Relaxed structures from a DFT study of interstitial Cl in amorphous In-Zn oxide (In:Zn = 1:3)

They can include metastable forms and reference structures, such as a clean host or a free molecule. Learned potentials proposed many of the starting structures, and made any amorphous part.

A periodic cell (ClIn18O81Zn54, charge -1), relaxed in r2SCAN:
154
Lattice="12.3963 0 0 0 12.3963 0 0 0 12.3963" pbc="T T T"
O 2.604 4.547 0.135
O 1.704 7.252 0.124
Zn 5.393 2.172 0.182
In 10.096 6.82 0.178
O 11.083 8.76 0.194
O 1.545 1.533 0.355
O 10.348 2.157 0.416
Zn 7.248 4.474 0.358
Zn 5.16 11.27 0.409
O 9.08 5.021 0.622
Zn 3.253 8.213 0.84
Zn 7.199 8.931 0.792
Zn 0.593 5.726 0.958
O 1.194 10.263 1.095
O 4.597 0.674 1.207
Zn 12.245 2.08 1.226
Zn 8.554 2.187 1.216
O 4.628 6.762 1.188
O 5.621 3.86 1.302
Zn 12.203 11.567 1.369
O 8.734 8.092 1.511
O 6.529 10.517 1.599
Zn 2.752 0.993 1.81
O 12.061 3.903 1.839
In 3.77 4.852 1.797
O 11.379 6.59 2.001
Zn 10.509 9.031 2.035
In 8.379 11.247 2.165
O 10.452 10.988 2.325
O 7.817 0.807 2.405
In 10.185 4.62 2.373
O 1.878 5.57 2.582
Zn 5.814 0.642 2.708
O 12.231 0.674 2.652
O 3.318 8.602 2.729
O 8.477 3.407 2.856
Zn 1.997 10.046 2.903
O 6.786 6.142 2.992
In 5.209 7.623 3.135
O 2.352 2.488 3.177
Zn 0.984 3.976 3.296
O 2.361 11.969 3.279
In 6.398 4.127 3.398
In 8.334 7.399 3.576
O 5.592 2.262 3.77
O 4.332 4.74 3.869
O 10.1 8.578 3.875
O 6.741 8.743 3.917
Zn 10.968 12.126 3.859
Zn 8.44 1.854 4.009
In 2.256 7.048 3.994
O 0.829 8.635 3.969
O 9.837 5.745 4.082
In 11.59 7.07 4.143
In 1.14 1.133 4.295
O 5.569 11.84 4.25
Zn 3.753 2.959 4.549
O 8.534 11.078 4.648
Zn 3.689 11.669 4.715
O 10.09 1.14 4.796
O 0.04 3.037 4.79
Zn 6.648 10.402 4.845
O 4.077 7.238 4.91
O 0.743 5.976 5.147
Zn 5.788 1.098 5.388
O 11.796 10.976 5.351
O 3.869 1.134 5.519
Zn 8.539 5.15 5.463
In 10.035 9.848 5.546
O 6.639 4.494 5.583
O 2.906 10.17 5.599
Zn 5.046 5.653 5.738
O 7.565 1.608 5.758
Zn 10.816 2.614 5.834
O 8.258 7.033 5.766
In 0.922 9.511 5.948
Zn 8.814 0.164 6.034
Zn 0.925 4.178 6.106
O 11.496 8.038 6.19
O 1.098 0.737 6.318
O 2.733 3.54 6.393
O 9.361 3.803 6.495
In 3.954 8.733 6.676
O 5.91 9.89 6.663
Zn 7.438 3.217 6.93
Zn 9.849 7.287 6.913
O 5.201 7.115 7.1
In 7.05 8.145 7.053
Zn 12.173 12.005 7.143
Zn 0.374 6.684 7.151
O 1.975 7.946 7.165
O 8.978 9.104 7.193
In 2.853 1.441 7.257
O 9.959 11.798 7.372
O 11.056 2.313 7.807
O 0.043 4.809 7.783
O 0.919 10.437 7.919
Zn 10.489 4.263 8.1
Zn 2.767 4.259 8.278
Zn 5.568 10.964 8.349
O 3.965 12.374 8.332
Cl 6.757 0.757 8.352
O 4.595 4.715 8.437
O 9.847 6.154 8.405
Zn 9.091 10.509 8.55
Zn 10.315 0.791 8.747
Zn 0.256 2.334 8.823
O 7.204 3.728 8.814
O 4.041 9.652 8.839
Zn 5.082 6.497 8.924
O 7.032 7.179 8.945
Zn 2.578 11.097 8.865
O 2.17 2.392 8.973
Zn 1.469 8.585 8.956
O 12.388 7.323 9.107
O 12.149 0.186 9.165
O 7.373 10.305 9.42
Zn 10.598 7.772 9.564
In 8.232 5.587 9.692
Zn 12.202 10.695 9.674
O 10.472 9.773 9.764
Zn 5.425 3.829 9.874
O 1.963 4.915 9.938
Zn 0.153 5.537 9.864
O 9.633 3.919 10.069
Zn 4.22 0.617 10.221
O 9.089 0.627 10.222
In 8.127 2.446 10.158
Zn 7.624 8.547 10.224
O 4.162 7.102 10.523
Zn 4.549 9.063 10.624
O 1.193 9.608 10.579
O 2.396 12.187 10.6
O 0.082 2.638 10.779
O 9.11 7.33 10.786
Zn 7.495 11.688 10.848
O 4.376 2.507 10.904
Zn 0.625 0.644 11.049
O 6.557 5.183 11.061
O 5.66 12.057 11.115
In 2.21 3.038 11.16
Zn 2.675 6.116 11.253
Zn 10.935 3.694 11.547
O 6.296 8.468 11.616
Zn 10.255 10.217 11.647
O 11.699 5.536 11.669
Zn 10.051 0.48 11.922
Zn 5.579 6.648 11.876
Zn 2.253 10.807 11.898
O 11.667 11.798 11.886
O 7.343 2.457 12.091
Zn 0.56 8.736 12.237
O 3.879 9.83 12.292
O 8.789 11.291 12.334

A periodic cell (ClIn18O81Zn54, charge -1), relaxed in HSE06:
154
Lattice="12.3963 0 0 0 12.3963 0 0 0 12.3963" pbc="T T T"
O 2.646 4.534 0.135
O 1.714 7.257 0.136
Zn 5.395 2.175 0.174
In 10.09 6.82 0.184
O 11.078 8.752 0.206
O 1.539 1.543 0.363
O 10.351 2.157 0.403
Zn 7.247 4.479 0.358
Zn 5.155 11.299 0.375
O 9.079 5.035 0.65
Zn 3.271 8.214 0.854
Zn 7.15 8.909 0.863
Zn 0.578 5.759 0.986
O 1.196 10.258 1.102
O 4.599 0.684 1.216
Zn 12.236 2.082 1.248
Zn 8.572 2.22 1.229
O 4.644 6.755 1.2
O 5.627 3.864 1.309
Zn 12.204 11.562 1.372
O 8.724 8.074 1.513
O 6.559 10.578 1.544
Zn 2.752 0.994 1.818
In 3.779 4.855 1.796
O 12.031 3.905 1.865
O 11.368 6.602 2.021
Zn 10.483 9.015 2.048
In 8.408 11.307 1.988
O 10.425 10.979 2.309
O 7.836 0.814 2.398
In 10.174 4.644 2.394
O 1.885 5.565 2.58
Zn 5.824 0.618 2.714
O 12.212 0.657 2.667
O 3.315 8.572 2.748
O 8.485 3.413 2.878
Zn 2.005 10.034 2.908
O 6.783 6.123 3.046
O 2.332 2.473 3.189
In 5.188 7.566 3.167
Zn 0.978 3.975 3.297
O 2.35 11.965 3.289
In 6.387 4.111 3.402
In 8.319 7.412 3.577
O 5.607 2.248 3.77
O 4.33 4.718 3.848
O 6.721 8.764 3.78
O 10.086 8.574 3.892
Zn 10.935 12.099 3.866
Zn 8.443 1.842 4.017
In 2.24 7.037 3.995
O 0.829 8.623 3.985
O 9.821 5.77 4.088
In 11.579 7.078 4.155
In 1.121 1.129 4.289
O 5.564 11.827 4.258
Zn 3.755 2.938 4.535
O 8.541 11.057 4.743
Zn 3.681 11.677 4.726
O 10.089 1.129 4.808
O 0.04 3.031 4.797
Zn 6.668 10.381 4.801
O 4.054 7.197 4.923
O 0.73 5.971 5.127
Zn 5.796 1.081 5.386
Zn 8.501 5.162 5.444
O 11.787 10.942 5.353
O 3.875 1.139 5.529
O 6.623 4.48 5.589
In 10.031 9.829 5.569
O 2.906 10.153 5.598
O 7.57 1.611 5.765
Zn 10.806 2.614 5.832
Zn 5.046 5.639 5.777
O 8.206 7.054 5.759
In 0.926 9.508 5.946
Zn 8.81 0.15 6.055
Zn 0.92 4.179 6.107
O 11.484 8.015 6.19
O 1.099 0.722 6.299
O 2.725 3.539 6.402
O 9.36 3.83 6.48
O 5.905 9.859 6.63
In 3.948 8.724 6.668
Zn 7.455 3.213 6.929
Zn 9.821 7.265 6.884
Zn 0.365 6.689 7.149
O 5.201 7.133 7.107
In 7.05 8.157 7.096
Zn 12.171 11.995 7.134
In 2.832 1.452 7.241
O 1.968 7.954 7.156
O 8.989 9.079 7.215
O 9.986 11.795 7.39
O 11.06 2.338 7.806
O 0.047 4.82 7.784
O 0.923 10.436 7.915
Zn 10.489 4.283 8.081
O 3.945 0.002 8.313
Cl 6.783 0.66 8.302
Zn 2.773 4.248 8.292
Zn 5.553 10.968 8.291
O 4.598 4.719 8.432
O 9.828 6.162 8.399
Zn 9.108 10.498 8.553
Zn 10.329 0.805 8.726
Zn 0.255 2.338 8.836
O 7.209 3.686 8.825
O 4.055 9.664 8.834
Zn 5.079 6.497 8.925
Zn 1.441 8.59 8.945
Zn 2.586 11.105 8.863
O 2.174 2.389 8.97
O 7.029 7.173 8.96
O 12.382 7.318 9.11
O 12.162 0.203 9.166
O 7.392 10.275 9.424
Zn 10.589 7.777 9.552
In 8.237 5.596 9.697
Zn 12.213 10.712 9.669
O 10.495 9.773 9.764
Zn 5.43 3.825 9.863
Zn 0.166 5.548 9.877
O 1.968 4.913 9.954
O 9.635 3.954 10.084
Zn 4.215 0.63 10.199
O 9.089 0.678 10.189
In 8.153 2.485 10.194
Zn 7.622 8.534 10.257
O 4.161 7.103 10.528
Zn 4.552 9.058 10.624
O 1.188 9.605 10.58
O 2.403 12.179 10.605
O 0.098 2.655 10.788
O 9.12 7.318 10.793
Zn 7.492 11.713 10.781
O 4.37 2.517 10.899
Zn 0.65 0.655 11.052
O 6.57 5.183 11.055
O 5.677 12.123 11.112
In 2.214 3.049 11.166
Zn 2.683 6.11 11.274
Zn 10.949 3.71 11.558
O 6.299 8.461 11.646
Zn 10.292 10.217 11.642
O 11.703 5.552 11.689
Zn 10.09 0.505 11.857
Zn 5.578 6.647 11.869
Zn 2.251 10.787 11.891
O 11.686 11.805 11.885
O 7.356 2.472 12.102
Zn 0.559 8.734 12.244
O 3.887 9.833 12.29
O 8.82 11.326 12.255
